Relaxed structures from a DFT study of the etch step *Zn + *OH + HCl(g) → *Zn-Cl + H2O(g) (HCl turning OH into H2O; once the site has reacted with 1 HCl) on bare wurtzite ZnO(10-10)

They can include metastable forms, forms that only their symmetry keeps from distorting, and reference structures, such as a clean host or a free molecule. Many lattices were held, and may come from another functional. Learned potentials proposed many of the starting structures, and made any amorphous part.

A slab (2 Cl, 63 O and 64 Zn atoms), relaxed in r2SCAN+rVV10 with the first 64 atoms held:
129
Lattice="12.9027 0 0 0 10.3924 0 0 0 25" pbc="T T F"
O 1.611 1.972 6
O 4.837 1.972 6
O 8.062 1.972 6
O 11.288 1.972 6
O 1.611 7.168 6
O 4.837 7.168 6
O 8.062 7.168 6
O 11.288 7.168 6
Zn 1.607 0.163 6.344
Zn 4.833 0.163 6.344
Zn 8.059 0.163 6.344
Zn 11.284 0.163 6.344
Zn 1.607 5.359 6.344
Zn 4.833 5.359 6.344
Zn 8.059 5.359 6.344
Zn 11.284 5.359 6.344
Zn 3.224 2.578 6.815
Zn 6.45 2.578 6.815
Zn 9.676 2.578 6.815
Zn 12.901 2.578 6.815
Zn 3.224 7.774 6.815
Zn 6.45 7.774 6.815
Zn 9.676 7.774 6.815
Zn 12.901 7.774 6.815
O 3.22 4.541 6.964
O 6.446 4.541 6.964
O 9.672 4.541 6.964
O 12.897 4.541 6.964
O 3.22 9.737 6.964
O 6.446 9.737 6.964
O 9.672 9.737 6.964
O 12.897 9.737 6.964
O 0.003 1.941 8.765
O 3.228 1.941 8.765
O 6.454 1.941 8.765
O 9.68 1.941 8.765
O 0.003 7.137 8.765
O 3.228 7.137 8.765
O 6.454 7.137 8.765
O 9.68 7.137 8.765
Zn -0.001 5.179 8.878
Zn 3.225 5.179 8.878
Zn 6.45 5.179 8.878
Zn 9.676 5.179 8.878
Zn -0.001 10.376 8.878
Zn 3.225 10.376 8.878
Zn 6.45 10.376 8.878
Zn 9.676 10.376 8.878
Zn 1.616 2.556 9.675
Zn 4.841 2.556 9.675
Zn 8.067 2.556 9.675
Zn 11.293 2.556 9.675
Zn 1.616 7.752 9.675
Zn 4.841 7.752 9.675
Zn 8.067 7.752 9.675
Zn 11.293 7.752 9.675
O 1.612 4.53 9.758
O 4.838 4.53 9.758
O 8.064 4.53 9.758
O 11.289 4.53 9.758
O 1.612 9.726 9.758
O 4.838 9.726 9.758
O 8.064 9.726 9.758
O 11.289 9.726 9.758
O 1.636 1.945 11.55
O 11.284 1.936 11.547
O 8.094 1.948 11.591
O 4.814 1.971 11.603
Zn 4.856 5.14 11.639
Zn 8.083 5.138 11.649
Zn 11.267 5.14 11.636
Zn 1.64 5.171 11.619
O 1.637 7.138 11.561
O 4.842 7.12 11.565
O 8.071 7.119 11.559
O 11.285 7.115 11.559
Zn 1.605 10.369 11.637
Zn 4.857 10.386 11.633
Zn 8.081 10.364 11.645
Zn 11.279 10.36 11.64
Zn 0.006 2.592 12.427
Zn 0.002 7.757 12.427
Zn 3.243 7.813 12.435
Zn 6.463 7.775 12.441
Zn 6.467 2.58 12.467
O 0.026 4.567 12.528
Zn 9.678 7.773 12.455
O 6.456 9.739 12.549
O 12.9 9.706 12.515
O 3.237 9.767 12.542
Zn 9.726 2.547 12.555
Zn 3.182 2.559 12.555
O 3.223 4.54 12.582
O 6.459 4.542 12.565
O 9.682 4.515 12.568
O 9.679 9.733 12.573
O 12.9 1.945 14.228
O 0.035 7.099 14.345
O 6.45 1.948 14.389
Zn 12.767 5.139 14.393
Zn 3.372 5.229 14.415
O 6.458 7.127 14.359
O 9.676 7.075 14.352
O 3.219 7.174 14.362
Zn 12.832 10.385 14.43
O 9.766 1.945 14.476
O 3.143 1.981 14.501
Zn 9.683 5.092 14.532
Zn 6.498 5.155 14.518
Zn 3.259 10.38 14.474
Zn 6.471 10.37 14.499
Zn 9.696 10.372 14.539
Zn 4.823 2.735 15.032
Zn 8.104 2.704 15.029
Zn 8.09 7.937 14.977
Zn 11.293 7.883 14.97
Zn 1.593 8.024 14.967
Zn 4.864 7.967 14.983
O 11.289 4.503 15.332
O 4.874 4.562 15.337
O 8.069 9.747 15.325
O 11.298 9.687 15.308
O 1.596 9.847 15.266
O 4.848 9.778 15.323
Zn 11.425 2.613 15.383
O 8.068 4.524 15.364
Zn 1.471 2.181 15.481
Cl 1.65 4.631 15.869
Cl 12.855 1.926 17.189

A slab (2 Cl, 63 O and 64 Zn atoms), relaxed in r2SCAN+rVV10 with the first 64 atoms held:
129
Lattice="12.9027 0 0 0 10.3924 0 0 0 25" pbc="T T F"
O 1.611 1.972 6
O 4.837 1.972 6
O 8.062 1.972 6
O 11.288 1.972 6
O 1.611 7.168 6
O 4.837 7.168 6
O 8.062 7.168 6
O 11.288 7.168 6
Zn 1.607 0.163 6.344
Zn 4.833 0.163 6.344
Zn 8.059 0.163 6.344
Zn 11.284 0.163 6.344
Zn 1.607 5.359 6.344
Zn 4.833 5.359 6.344
Zn 8.059 5.359 6.344
Zn 11.284 5.359 6.344
Zn 3.224 2.578 6.815
Zn 6.45 2.578 6.815
Zn 9.675 2.578 6.815
Zn 12.901 2.578 6.815
Zn 3.224 7.774 6.815
Zn 6.45 7.774 6.815
Zn 9.675 7.774 6.815
Zn 12.901 7.774 6.815
O 3.22 4.541 6.964
O 6.446 4.541 6.964
O 9.671 4.541 6.964
O 12.897 4.541 6.964
O 3.22 9.737 6.964
O 6.446 9.737 6.964
O 9.671 9.737 6.964
O 12.897 9.737 6.964
O 0.003 1.941 8.765
O 3.228 1.941 8.765
O 6.454 1.941 8.765
O 9.68 1.941 8.765
O 0.003 7.137 8.765
O 3.228 7.137 8.765
O 6.454 7.137 8.765
O 9.68 7.137 8.765
Zn -0.001 5.179 8.878
Zn 3.225 5.179 8.878
Zn 6.45 5.179 8.878
Zn 9.676 5.179 8.878
Zn -0.001 10.376 8.878
Zn 3.225 10.376 8.878
Zn 6.45 10.376 8.878
Zn 9.676 10.376 8.878
Zn 1.616 2.556 9.675
Zn 4.841 2.556 9.675
Zn 8.067 2.556 9.675
Zn 11.293 2.556 9.675
Zn 1.616 7.752 9.675
Zn 4.841 7.752 9.675
Zn 8.067 7.752 9.675
Zn 11.293 7.752 9.675
O 1.612 4.53 9.758
O 4.838 4.53 9.758
O 8.064 4.53 9.758
O 11.289 4.53 9.758
O 1.612 9.726 9.758
O 4.838 9.726 9.758
O 8.064 9.726 9.758
O 11.289 9.726 9.758
O 1.596 7.117 11.537
O 4.858 7.112 11.547
O 8.072 1.927 11.563
O 1.606 1.956 11.574
O 4.853 1.952 11.56
O 11.307 1.954 11.566
Zn 4.858 5.147 11.644
Zn 1.63 5.16 11.629
Zn 8.058 5.172 11.645
Zn 11.292 5.162 11.641
O 8.035 7.149 11.592
O 11.309 7.137 11.598
Zn 1.598 10.37 11.624
Zn 4.88 10.368 11.623
Zn 11.271 10.366 11.625
Zn 8.063 10.336 11.651
Zn 3.229 7.768 12.408
O 3.233 9.731 12.447
Zn 0.011 2.605 12.484
Zn 3.231 2.577 12.461
Zn 6.467 2.575 12.468
Zn 9.68 2.568 12.457
Zn 0.043 7.741 12.522
Zn 9.669 7.786 12.455
O 12.89 9.702 12.496
O 3.222 4.539 12.577
O 6.46 4.541 12.584
O 9.681 4.536 12.552
O 0.023 4.579 12.61
Zn 6.403 7.764 12.551
O 6.458 9.729 12.565
O 9.686 9.748 12.573
O 3.143 7.179 14.249
O 3.331 1.862 14.308
O 12.801 1.879 14.334
Zn 3.392 10.241 14.342
O 6.463 1.917 14.372
O 9.696 1.943 14.38
Zn 3.327 5.273 14.429
O 9.646 7.138 14.372
Zn 12.757 10.257 14.384
Zn 6.467 5.19 14.54
Zn 9.646 5.173 14.489
Zn 12.869 5.264 14.475
O 0.133 7.222 14.505
O 6.351 7.151 14.477
Zn 6.455 10.327 14.53
Zn 9.681 10.36 14.535
Zn 8.065 2.735 14.999
Zn 4.856 2.759 14.995
Zn 11.289 2.816 14.999
Zn 8.008 7.939 15.018
Zn 11.286 7.861 15.03
Zn 1.625 1.812 15.136
O 1.619 10.081 15.199
O 4.834 4.569 15.331
O 11.293 4.635 15.323
O 4.873 9.685 15.323
O 8.069 4.549 15.351
Zn 4.691 7.805 15.388
Zn 1.743 8.098 15.368
O 11.264 9.682 15.372
O 8.079 9.755 15.353
Cl 1.627 4.207 15.813
Cl 3.089 7.513 17.165
